Relaxed surfaces of AgSbTe2 (Fd-3m)

Miller indices refer to the conventional cell with roughly a = 12.3 Å. A slab's termination, or an adsorbate's site, needn't be the most stable one. Unless it was free, the lattice is the bulk crystal's, which may come from another functional.

A (100) slab (8 Ag, 8 Sb and 16 Te atoms), relaxed in r2SCAN with the first 16 atoms held:
32
Lattice="8.6264 0 0 0 8.6264 0 0 0 23.6346" pbc="T T F"
Te 0.06 0 10.25
Te 4.253 0 10.25
Ag 2.157 2.157 10.292
Sb 6.47 2.157 10.292
Te 0.06 4.313 10.335
Te 4.253 4.313 10.335
Ag 2.157 6.47 10.292
Sb 6.47 6.47 10.292
Sb 0 0 13.342
Sb 4.313 0 13.342
Te 2.157 2.217 13.3
Ag 0 4.313 13.342
Ag 4.313 4.313 13.342
Te 2.157 6.41 13.3
Te 6.47 2.217 13.385
Te 6.47 6.41 13.385
Te 2.157 2.102 7.342
Te 6.47 2.076 7.265
Te 2.157 6.525 7.342
Te 6.47 6.551 7.265
Ag 4.357 0 7.367
Ag 8.582 0 7.367
Sb 0.08 4.313 7.389
Sb 4.233 4.313 7.389
Sb 2.157 2.237 16.245
Sb 2.157 6.39 16.245
Ag 6.47 2.113 16.268
Te 4.368 4.313 16.292
Te 8.572 4.313 16.292
Ag 6.47 6.514 16.268
Te 4.394 0 16.369
Te 8.545 0 16.369

A (100) slab (8 Ag, 8 Sb and 16 Te atoms), relaxed in r2SCAN with the first 8 atoms held:
32
Lattice="8.6264 0 0 0 8.6264 0 0 0 26.5996" pbc="T T F"
Sb 0 0 13.3
Sb 4.313 0 13.3
Te 2.157 2.217 13.257
Te 6.47 2.217 13.342
Ag 0 4.313 13.3
Ag 4.313 4.313 13.3
Te 2.157 6.41 13.257
Te 6.47 6.41 13.342
Te 2.587 2.35 6.659
Te 2.587 6.276 6.659
Sb 4.384 4.313 7.427
Ag 3.132 0 7.861
Ag 1.417 2.198 9.104
Ag 1.417 6.429 9.104
Te 0.115 0 10.307
Te 4.404 0 10.311
Sb 6.46 2.179 10.449
Te 0.16 4.313 10.449
Te 4.248 4.313 10.359
Sb 6.46 6.447 10.449
Sb 2.147 2.179 16.151
Te 4.473 4.313 16.15
Te 8.562 4.313 16.241
Sb 2.147 6.447 16.151
Te 0.09 0 16.289
Te 4.428 0 16.293
Ag 5.73 2.198 17.495
Ag 5.73 6.429 17.495
Ag 7.445 0 18.739
Sb 0.071 4.313 19.172
Te 6.901 2.35 19.941
Te 6.901 6.276 19.941

A (110) slab (12 Ag, 12 Sb and 24 Te atoms), relaxed in r2SCAN:
48
Lattice="8.6264 0 0 0 12.1996 0 0 0 27.3396" pbc="T T F"
Te 0.208 2.89 7.417
Sb 0 6.1 7.363
Te 8.418 9.309 7.417
Ag 0 0 7.585
Sb 6.64 3.036 9.339
Te 2.082 6.094 9.252
Te 6.544 6.106 9.252
Sb 1.986 9.163 9.339
Te 2.229 0.033 9.421
Ag 2.15 3.057 9.4
Ag 6.476 9.143 9.4
Te 6.398 12.166 9.421
Te 4.12 3.154 11.383
Ag 0 6.1 11.395
Te 4.506 9.045 11.383
Sb 0 0 11.498
Sb 4.313 0 11.575
Te 8.521 3.083 11.587
Ag 4.313 6.1 11.593
Te 0.106 9.116 11.587
Te 2.093 6.042 13.538
Te 6.533 6.158 13.538
Ag 2.316 3.05 13.67
Sb 6.414 3.05 13.67
Sb 2.213 9.15 13.67
Ag 6.311 9.15 13.67
Te 2.093 0.058 13.802
Te 6.533 12.142 13.802
Ag 4.313 0 15.747
Te 8.521 3.017 15.752
Sb 0 6.1 15.841
Sb 4.313 6.1 15.765
Te 0.106 9.183 15.752
Ag 0 0 15.945
Te 4.12 2.945 15.957
Te 4.506 9.254 15.957
Ag 2.15 3.043 17.94
Te 2.229 6.067 17.919
Te 6.398 6.133 17.919
Ag 6.476 9.156 17.94
Sb 6.64 3.063 18.001
Sb 1.986 9.136 18.001
Te 2.082 0.006 18.087
Te 6.544 12.193 18.087
Ag 0 6.1 19.755
Te 0.208 3.21 19.923
Te 8.418 8.99 19.923
Sb 0 0 19.977

A (210) slab (16 Ag, 16 Sb and 32 Te atoms), relaxed in r2SCAN with the first 24 atoms held:
64
Lattice="12.1996 0 0 -6.0998 13.6395 0 0 0 25.3876" pbc="T T F"
Ag 3.05 0 11.311
Sb 9.15 0 11.311
Te -3.007 6.763 11.33
Ag 0 6.82 11.311
Sb 6.1 6.82 11.311
Te 3.007 6.877 11.292
Te -0.042 13.621 11.254
Te 0.042 0.019 11.368
Te 0.042 9.529 12.618
Ag 0 2.728 12.675
Te 3.007 2.671 12.694
Sb 6.1 2.728 12.675
Te 9.192 2.785 12.656
Sb -3.05 9.548 12.675
Ag 3.05 9.548 12.675
Te 6.057 9.567 12.732
Te -0.042 5.437 13.982
Sb 3.05 5.456 14.039
Ag 9.15 5.456 14.039
Te -3.092 12.333 14.02
Sb 0 12.276 14.039
Ag 6.1 12.276 14.039
Te 6.142 5.475 14.096
Te 3.092 12.219 14.058
Te 9.152 5.826 6.647
Sb 0.276 5.454 7.281
Te 3.118 5.632 7.309
Ag 6.739 5.446 7.707
Ag 9.052 3.465 8.022
Te 9.253 0.769 8.331
Te 0.054 7.916 8.63
Sb -2.995 7.984 8.628
Te 6.087 8.19 8.563
Sb 0.265 1.207 8.726
Te 3.137 1.365 8.706
Ag 3.132 8.141 8.659
Ag 6.934 1.759 9.192
Te -0.226 3.88 9.716
Sb 2.99 4.04 9.846
Te 5.892 4.147 9.898
Te 2.977 10.732 9.981
Sb 5.996 10.702 10.089
Te -2.936 10.942 10.088
Ag -0.006 10.915 10.154
Sb 9.346 1.502 15.227
Te 0.078 1.295 15.253
Ag 3.055 1.434 15.264
Te 5.946 1.459 15.377
Te 3.194 8.076 15.637
Te -3.065 8.407 15.596
Sb 0.018 8.337 15.661
Ag 2.934 10.795 16.488
Te 9.165 4.118 16.609
Sb -3.404 11.045 16.6
Ag 6.14 3.99 16.663
Sb -0.096 4.281 16.669
Te 5.952 10.826 16.673
Te 3.107 4.08 16.839
Te 0.16 10.976 16.826
Ag 6.513 8.215 17.172
Ag 8.967 6.728 17.893
Sb 3.383 6.605 18.09
Te -0.309 6.775 18.169
Te 6.201 5.967 18.623

A (311) slab (24 Ag, 24 Sb and 48 Te atoms), relaxed in r2SCAN with the first 40 atoms held:
96
Lattice="14.9414 0 0 4.9805 16.5183 0 0 0 25.4349" pbc="T T F"
Te 6.226 2.565 10.776
Te 13.766 2.607 10.802
Te 7.505 6.81 10.776
Te 8.716 10.824 10.776
Te 16.256 10.866 10.802
Te 9.996 15.069 10.776
Te 14.976 6.747 10.878
Te 17.466 15.006 10.878
Ag 0 0 11.734
Ag 7.471 0 11.734
Ag 1.245 4.13 11.734
Sb 8.716 4.13 11.734
Ag 2.49 8.259 11.734
Ag 9.961 8.259 11.734
Ag 3.735 12.389 11.734
Sb 11.206 12.389 11.734
Te 2.456 1.512 12.589
Te 4.946 9.771 12.589
Te 9.926 1.449 12.692
Te 3.666 5.652 12.666
Te 11.206 5.694 12.692
Te 12.416 9.709 12.692
Te 6.156 13.911 12.666
Te 13.696 13.953 12.692
Sb 4.98 3.003 13.573
Sb 12.451 3.003 13.573
Sb 6.226 7.133 13.573
Ag 13.696 7.133 13.573
Sb 7.471 11.262 13.573
Sb 14.941 11.262 13.573
Sb 8.716 15.392 13.573
Ag 16.186 15.392 13.573
Te 13.696 0.313 14.454
Te 6.295 0.355 14.48
Te 14.976 4.557 14.454
Te 8.785 8.614 14.48
Te 16.186 8.572 14.454
Te 17.466 12.816 14.454
Te 7.505 4.495 14.557
Te 9.996 12.754 14.557
Te 7.846 9.722 6.639
Te 14.402 15.892 7.956
Ag 9.907 10.743 8.066
Sb 16.312 6.439 8.313
Ag 8.376 7.691 8.308
Sb 18.768 14.777 8.302
Te 2.647 3.949 8.441
Te 5.126 12.232 8.368
Te 3.886 7.76 8.526
Te 6.368 15.983 8.509
Te 12.317 11.982 8.891
Te 9.911 3.758 8.95
Te 11.175 7.883 9.036
Ag 6.532 9.671 9.068
Ag 12.154 15.031 9.14
Ag 8.025 1.305 9.183
Ag 1.181 1.96 9.55
Ag 3.874 10.207 9.862
Sb 11.162 1.325 10.013
Sb 12.211 5.376 9.999
Sb 13.487 9.481 10.006
Sb 7.376 13.422 10.039
Sb 14.922 13.522 10.026
Ag 3.863 1.079 10.09
Sb 4.963 5.41 10.057
Sb 1.56 1.764 15.418
Sb 3.997 10.067 15.511
Ag 5.126 14.183 15.628
Ag 2.646 5.948 15.662
Ag 12.35 14.256 15.939
Te 11.163 3.444 16.104
Te 13.669 11.756 16.128
Te 3.815 3.399 16.174
Ag 9.981 6.008 16.237
Te 5.011 7.423 16.206
Te 12.457 7.429 16.162
Te 7.501 15.67 16.168
Te 6.276 11.663 16.253
Te 15.059 15.811 16.255
Ag 8.971 1.854 16.698
Ag 11.679 10.066 16.98
Sb 12.514 0.469 17.077
Sb 13.858 5.138 17.078
Sb 15.273 9.011 17.164
Sb 16.453 13.069 17.17
Sb 5.477 0.598 17.413
Ag 7.677 4.515 17.381
Sb 7.913 8.867 17.397
Ag 10.182 12.763 17.42
Te 16.182 6.472 18.109
Te 17.602 10.461 18.138
Te 18.686 14.612 18.121
Te 11.531 14.832 18.549
Te 8.817 6.594 18.693
Te 7.266 2.232 18.778
Te 9.737 10.477 18.788

A (111) slab (16 Ag, 16 Sb and 32 Te atoms), relaxed in r2SCAN with the first 24 atoms held:
64
Lattice="8.6264 0 0 0 14.9414 0 0 0 28.4868" pbc="T T F"
Te 2.157 3.805 12.507
Te 0.06 7.436 12.507
Te 4.253 7.436 12.507
Te 6.47 11.275 12.507
Te 4.373 14.907 12.507
Te 8.566 14.907 12.507
Te 6.47 3.735 12.556
Te 2.157 11.206 12.556
Sb 2.157 1.245 14.243
Ag 6.47 1.245 14.243
Ag 0 4.98 14.243
Ag 4.313 4.98 14.243
Ag 2.157 8.716 14.243
Sb 6.47 8.716 14.243
Ag 0 12.451 14.243
Ag 4.313 12.451 14.243
Te 2.157 6.226 15.931
Te 6.47 13.696 15.931
Te 4.373 2.525 15.98
Te 8.566 2.525 15.98
Te 6.47 6.156 15.98
Te 0.06 9.996 15.98
Te 4.253 9.996 15.98
Te 2.157 13.627 15.98
Sb 2.157 10.978 7.331
Ag 6.47 11.14 7.987
Ag 0.638 0.101 8.252
Ag 3.676 0.101 8.252
Te 2.157 2.295 8.274
Te 0.105 12.431 8.609
Te 4.208 12.431 8.609
Te 6.47 0.977 8.945
Te 4.408 5.044 8.937
Te 8.532 5.044 8.937
Te 2.157 8.638 8.911
Te 6.47 8.561 8.913
Ag 2.157 5.942 10.429
Sb 4.352 2.637 10.488
Sb 8.587 2.637 10.488
Sb 6.47 6.046 10.635
Ag 6.47 13.662 10.687
Sb 4.389 9.725 10.751
Sb 8.55 9.725 10.751
Sb 2.157 13.664 11.064
Sb 0.002 0.063 17.594
Sb 4.311 0.063 17.594
Sb 6.47 11.072 17.843
Ag 2.157 11.248 17.762
Sb 0.043 7.625 17.876
Sb 4.27 7.625 17.876
Sb 2.157 4.286 18.075
Ag 6.47 4.62 18.465
Ag 4.397 2.699 19.228
Ag 8.543 2.699 19.228
Te 2.157 8.957 19.444
Te 6.47 8.703 19.525
Ag 2.157 13.509 19.577
Te 6.47 0.967 19.766
Te 0.142 5.369 19.88
Te 4.171 5.369 19.88
Te 2.157 1.245 20.016
Te 4.427 12 20.003
Te 8.513 12 20.003
Sb 6.47 13.48 21.248
